Relaxed point defects in TiMnAl (Cmcm)

Each is one defect in a periodic cell, named by the atoms that it adds and removes. Nearby atoms may have rearranged, and its site needn't be the most stable one. Unless it was free, the lattice is the bulk crystal's, which may come from another functional.

One Ti vacancy (Al16Mn16Ti15, net moment 30.7 μB), relaxed in r2SCAN:
47
Lattice="-5.1488 0 8.1916 -5.1488 0 -8.1916 5.1488 -8.737 0" pbc="T T T"
Mn -1.342 -8.089 -6.073
Al -2.543 -5.91 -6.126
Mn -3.889 -3.682 -6.127
Al -5.149 -1.571 -6.123
Ti -2.559 -1.437 -4.59
Ti 0 -5.804 -4.504
Al -2.535 -4.363 -4.094
Al -5.149 -0.029 -4.055
Ti -2.585 -7.294 -3.551
Ti -5.149 -2.942 -3.586
Mn -3.89 -5.056 -2.094
Al 0 -7.212 -2.021
Mn -1.266 -5.103 -2.032
Mn 1.266 -5.103 -2.032
Al -2.553 -2.822 -2.044
Mn -6.466 -0.718 -2.016
Mn -3.832 -0.718 -2.016
Mn -1.317 -0.692 -2.032
Ti -5.149 -2.866 -0.55
Ti -2.496 -7.348 -0.52
Ti 2.496 -7.348 -0.52
Ti 0 -2.941 -0.515
Al -2.567 -4.361 -0.002
Al 2.567 -4.361 -0.002
Al 0 -0.061 0.024
Al -5.149 -0.001 0.011
Ti 0 -5.816 0.519
Ti -7.721 -1.434 0.506
Ti -2.576 -1.434 0.506
Mn -1.306 -7.999 2.045
Mn 1.306 -7.999 2.045
Mn -6.415 -3.627 2.048
Mn -3.882 -3.627 2.048
Mn -3.807 -8.089 2.118
Al -2.606 -5.91 2.065
Mn -1.26 -3.682 2.064
Al -5.149 -1.519 2.064
Ti 0 -5.786 3.578
Ti -2.59 -1.437 3.601
Al 0 -8.718 4.111
Al -2.614 -4.363 4.098
Ti -2.564 -7.294 4.641
Ti -5.149 -2.909 4.637
Mn -1.259 -5.056 6.098
Al -2.595 -2.822 6.148
Al 0 -7.194 6.188
Mn -3.831 -0.692 6.16

One Mn vacancy (Al16Mn15Ti16, net moment 26.4 μB), relaxed in r2SCAN:
47
Lattice="-5.1488 0 8.1916 -5.1488 0 -8.1916 5.1488 -8.737 0" pbc="T T T"
Mn -1.279 -8.008 -6.144
Al -2.528 -5.884 -6.144
Mn -3.838 -3.647 -6.144
Al -5.134 -1.567 -6.144
Ti -2.552 -1.431 -4.577
Ti -0.068 -5.776 -4.547
Al -2.539 -4.344 -4.077
Al -5.124 -0.031 -4.082
Ti -2.535 -7.313 -3.596
Ti -5.107 -2.949 -3.576
Al 0.031 -7.218 -2.053
Mn 1.291 -5.097 -2.084
Mn -1.29 -0.739 -2.075
Mn -3.857 -5.097 -2.013
Mn -1.235 -5.103 -2.019
Al -2.545 -2.864 -1.973
Mn -6.439 -0.739 -2.022
Mn -3.815 -0.74 -2.035
Ti -2.534 -7.336 -0.621
Ti 2.614 -7.313 -0.501
Ti -5.133 -2.928 -0.509
Ti 0.042 -2.949 -0.522
Al 0.004 -8.714 0.014
Al -7.688 -4.344 -0.021
Al -2.547 -4.525 0.088
Ti -5.217 -5.776 0.449
Ti 0.128 -5.787 0.473
Ti -7.701 -1.431 0.48
Ti -2.55 -1.427 0.517
Mn 1.341 -8.003 2.047
Al -3.779 -7.787 2.047
Mn -1.295 -7.721 2.047
Mn -1.193 -3.78 2.047
Mn -3.864 -3.66 2.047
Mn -6.379 -3.644 2.047
Al -5.158 -1.507 2.047
Ti 0.128 -5.787 3.621
Ti -2.55 -1.427 3.577
Al -2.547 -4.525 4.006
Al 0.004 -8.714 4.08
Ti -5.133 -2.928 4.603
Ti -2.534 -7.336 4.716
Al 0.031 -7.218 6.147
Mn -1.235 -5.103 6.113
Al -2.545 -2.864 6.067
Mn -3.815 -0.74 6.13
Al -5.124 -0.031 8.176

One Al vacancy (Al15Mn16Ti16, net moment 28.9 μB), relaxed in r2SCAN:
47
Lattice="-5.1488 0 8.1916 -5.1488 0 -8.1916 5.1488 -8.737 0" pbc="T T T"
Mn -1.297 -8.057 -6.422
Al -5.149 -1.513 -6.324
Al -2.569 -5.913 -6.139
Mn -3.889 -3.634 -6.131
Ti 0 -5.764 -4.62
Ti -2.573 -1.434 -4.633
Al 0 -8.716 -4.21
Al -2.563 -4.368 -4.096
Ti -2.573 -7.303 -3.559
Ti -5.149 -2.886 -3.624
Al 0 -7.21 -2.104
Mn -3.889 -5.103 -2.06
Al -2.569 -2.824 -2.052
Mn -6.464 -0.707 -2.103
Mn -3.833 -0.707 -2.103
Mn -1.263 -5.088 -2.044
Mn 1.263 -5.088 -2.044
Mn -1.297 -0.68 -1.77
Ti -2.466 -7.268 -0.523
Ti 2.466 -7.268 -0.523
Ti 0 -3.025 -0.534
Ti -5.149 -2.924 -0.512
Al -2.574 -4.368 0
Al 2.574 -4.368 0
Al -5.149 0 0
Ti 0 -5.813 0.512
Ti -5.149 -5.712 0.534
Ti -7.615 -1.468 0.523
Ti -2.683 -1.468 0.523
Mn -3.852 -8.057 1.77
Mn -6.411 -3.649 2.044
Mn -3.886 -3.649 2.044
Mn -1.315 -8.03 2.103
Mn 1.315 -8.03 2.103
Al -2.58 -5.913 2.052
Mn -1.26 -3.634 2.06
Al -5.149 -1.527 2.104
Ti 0 -5.851 3.624
Ti -2.576 -1.434 3.559
Al -2.586 -4.368 4.096
Al -5.149 -0.021 4.21
Ti -2.576 -7.303 4.633
Ti -5.149 -2.973 4.62
Mn -1.26 -5.103 6.131
Al -2.58 -2.824 6.139
Al 0 -7.224 6.324
Mn -3.852 -0.68 6.422
